Relaxed structures from a DFT study of the aqueous equilibrium [Zn(H2O)6]²⁺ + C4H5NO4²⁻ ⇌ [Zn(C4H5NO4)(H2O)3] + 3 H2O; ligand, in any protonation state: iminodiacetate

They can include metastable forms and fragments. Learned potentials proposed many of the starting structures.

A dissolved species (4 C, 11 H, 1 N, 7 O and 1 Zn atoms, singlet), relaxed in B3LYP-D4 in a continuum of water:
24
pbc="F F F"
Zn 0.198 -0.736 0.309
N -0.656 1.017 -0.613
C 0.382 1.577 -1.493
C 1.81 1.104 -1.182
O 1.95 0.051 -0.475
O 2.754 1.75 -1.68
C -1.1 1.892 0.484
C -0.41 1.62 1.829
O 0.146 0.483 1.992
O -0.478 2.505 2.705
H -1.464 0.758 -1.177
H 0.179 1.252 -2.526
H 0.365 2.678 -1.489
H -0.979 2.956 0.23
H -2.173 1.716 0.658
O -0.084 -1.985 -1.465
O -1.654 -1.663 0.952
O 1.326 -2.252 1.319
H 2.122 -2.53 0.837
H -1.768 -2.595 0.703
H -0.231 -2.927 -1.285
H -1.764 -1.641 1.916
H 0.694 -1.958 -2.046
H 0.836 -3.071 1.498

A dissolved species (4 C, 9 H, 1 N, 6 O and 1 Zn atoms, singlet), relaxed in B3LYP-D4 in a continuum of water:
21
pbc="F F F"
Zn -0.787 -0.58 0.301
N 0.652 0.977 -0.044
C 1.977 0.36 0.086
C 1.952 -1.158 -0.145
O 0.818 -1.754 -0.052
O 3.027 -1.739 -0.367
C 0.313 1.494 -1.379
C -1.178 1.348 -1.714
O -1.84 0.449 -1.078
O -1.659 2.064 -2.608
H 0.549 1.723 0.645
H 2.72 0.814 -0.588
H 2.336 0.508 1.116
H 0.849 0.901 -2.137
H 0.615 2.544 -1.506
O -2.118 -2.213 0.262
O -1.26 -0.15 2.279
H -0.567 0.314 2.778
H -3.031 -2.014 0.526
H -1.854 -2.979 0.798
H -1.515 -0.911 2.827

A dissolved species (4 C, 13 H, 1 N, 8 O and 1 Zn atoms, singlet), relaxed in B3LYP-D4 in a continuum of water:
27
pbc="F F F"
Zn 0.322 -0.457 -0.884
N 0.012 1.077 0.614
C 0.174 0.891 2.069
C -0.686 -0.231 2.677
O -0.595 -1.395 2.157
O -1.391 0.042 3.669
C -1.259 1.716 0.238
C -1.454 1.746 -1.282
O -0.75 0.937 -1.979
O -2.297 2.532 -1.753
H 0.766 1.707 0.327
H -0.041 1.83 2.602
H 1.226 0.625 2.253
H -1.338 2.741 0.635
H -2.093 1.133 0.661
O 1.319 -1.827 0.397
O 2.264 0.403 -1.396
O -1.516 -1.532 -0.377
O 0.471 -1.758 -2.584
H 2.201 1.045 -2.122
H 0.576 -1.28 -3.423
H -1.528 -2.434 -0.733
H 2.189 -1.51 0.687
H 2.917 -0.25 -1.695
H 0.714 -1.744 1.192
H -1.421 -1.63 0.6
H 1.217 -2.379 -2.55

A dissolved species (4 C, 9 H, 1 N, 6 O and 1 Zn atoms, singlet), relaxed in B3LYP-D4 in a continuum of water:
21
pbc="F F F"
Zn 0.299 0.106 0.918
N -0.398 0.367 -1.066
C 0.676 -0.045 -1.978
C 2.062 0.038 -1.318
O 2.107 0.092 -0.038
O 3.065 0.008 -2.052
C -1.696 -0.309 -1.178
C -2.395 -0.453 0.183
O -1.677 -0.316 1.236
O -3.607 -0.732 0.194
H -0.538 1.376 -1.149
H 0.686 0.541 -2.909
H 0.529 -1.101 -2.253
H -2.376 0.197 -1.88
H -1.536 -1.333 -1.551
O 0.474 1.863 1.995
O 0.896 -1.415 2.218
H 0.346 -1.531 3.01
H -0.1 1.936 2.776
H 1.813 -1.369 2.536
H 1.369 2.082 2.305

A dissolved species (4 C, 9 H, 1 N, 6 O and 1 Zn atoms, singlet), relaxed in B3LYP-D4 in a continuum of water:
21
pbc="F F F"
Zn -0.778 -0.588 0.3
N 0.654 0.975 -0.036
C 1.983 0.363 0.089
C 1.963 -1.155 -0.146
O 0.832 -1.756 -0.057
O 3.041 -1.732 -0.367
C 0.314 1.502 -1.367
C -1.175 1.348 -1.707
O -1.833 0.442 -1.078
O -1.657 2.066 -2.599
H 0.546 1.713 0.66
H 2.723 0.822 -0.585
H 2.342 0.509 1.12
H 0.857 0.92 -2.13
H 0.608 2.555 -1.483
O -2.117 -2.213 0.243
O -1.242 -0.165 2.281
H -0.527 0.24 2.8
H -3.049 -1.99 0.397
H -1.921 -2.945 0.852
H -1.565 -0.911 2.812

A dissolved species with 12 outer waters (4 C, 35 H, 1 N, 19 O and 1 Zn atoms, singlet), relaxed in B3LYP-D4 in a continuum of water:
60
pbc="F F F"
Zn 0.195 -0.084 -0.427
N -0.479 1.812 -1.301
C 0.575 2.211 -2.242
C 1.967 1.763 -1.79
O 2.029 0.848 -0.907
O 2.971 2.278 -2.331
C -0.757 2.769 -0.219
C -0.672 2.171 1.185
O -0.091 1.051 1.333
O -1.161 2.831 2.133
H -1.339 1.63 -1.816
H 0.39 1.722 -3.21
H 0.59 3.298 -2.421
H -0.022 3.59 -0.242
H -1.749 3.225 -0.341
O -0.014 -1.025 -2.354
O -1.643 -0.987 0.141
O 1.307 -1.712 0.316
H 2.245 -1.697 0.021
H -1.92 -1.736 -0.432
H -0.781 -1.638 -2.361
H -1.682 -1.271 1.099
H 0.78 -1.56 -2.611
H 1.305 -1.831 1.298
O -1.673 -1.567 2.747
H -0.72 -1.704 2.945
H -1.899 -0.691 3.135
O 3.826 -1.741 -0.859
H 4.291 -0.934 -1.206
H 4.524 -2.363 -0.604
O -3.666 0.82 -0.372
H -2.893 0.248 -0.161
H -4.135 0.911 0.49
O 3.774 0.883 1.208
H 4.282 0.06 1.138
H 3.195 0.877 0.408
O 1.857 0.679 3.206
H 2.609 0.751 2.571
H 1.077 0.894 2.643
O 2.242 -2.377 -3.017
H 2.845 -2.237 -2.247
H 2.113 -3.336 -3.067
O 1.085 -1.88 3.024
H 1.459 -0.979 3.231
H 1.558 -2.514 3.582
O -2.453 0.964 3.644
H -2.482 1.178 4.589
H -1.912 1.678 3.218
O -2.35 -2.5 -2.007
H -3.188 -2.002 -2.194
H -2.55 -3.439 -2.133
O 5.025 0.483 -1.909
H 5.396 0.298 -2.785
H 4.321 1.164 -2.067
O -4.552 -0.924 -2.275
H -4.321 -0.24 -1.593
H -4.604 -0.44 -3.113
O -4.794 1.051 2.164
H -5.329 0.276 2.393
H -4.002 0.998 2.752

A dissolved species with 12 outer waters (4 C, 33 H, 1 N, 18 O and 1 Zn atoms, singlet), relaxed in B3LYP-D4 in a continuum of water:
57
pbc="F F F"
Zn -0.078 0.746 0.508
N 1.234 2.477 0.442
C 2.602 1.987 0.654
C 2.742 0.487 0.384
O 1.686 -0.23 0.441
O 3.873 0.011 0.154
C 0.977 3.135 -0.85
C -0.39 2.774 -1.438
O -0.956 1.719 -1.006
O -0.874 3.489 -2.341
H 0.971 3.108 1.199
H 3.342 2.535 0.051
H 2.875 2.128 1.712
H 1.721 2.788 -1.585
H 1.069 4.229 -0.781
O -1.213 -0.963 -0.085
O -0.96 0.767 2.357
H -1.061 -0.182 2.618
H -2.094 -0.621 -0.39
H -1.379 -1.496 0.725
H -1.884 1.097 2.195
O -1.083 -1.955 2.488
H -1.524 -2.585 3.076
H -0.15 -2.283 2.359
O 3.693 -4.618 -0.888
H 2.764 -4.721 -0.574
H 4.236 -4.662 -0.086
O 1.046 -4.524 -0.157
H 0.387 -5.234 -0.136
H 0.719 -3.851 -0.815
O -3.317 2.13 -2.846
H -4.03 2.786 -2.888
H -2.494 2.653 -2.691
O 6.164 1.523 -0.071
H 6.22 2.085 0.716
H 5.322 1.02 0.042
O 0.478 -2.466 -1.813
H 1.412 -2.149 -1.775
H -0.048 -1.864 -1.245
O 1.446 -2.628 1.852
H 1.316 -3.353 1.199
H 1.63 -1.832 1.306
O -3.314 1.7 1.494
H -4.143 1.719 1.994
H -3.492 1.169 0.673
O -5.865 -1.219 -1.184
H -6.446 -1.214 -0.407
H -5.684 -2.159 -1.344
O 3.24 -2 -1.774
H 3.491 -2.895 -1.449
H 3.524 -1.383 -1.068
O -3.555 0.239 -0.786
H -4.38 -0.278 -0.934
H -3.489 0.886 -1.529
O -1.818 4.064 1.154
H -2.38 3.266 1.264
H -2.081 4.648 1.88
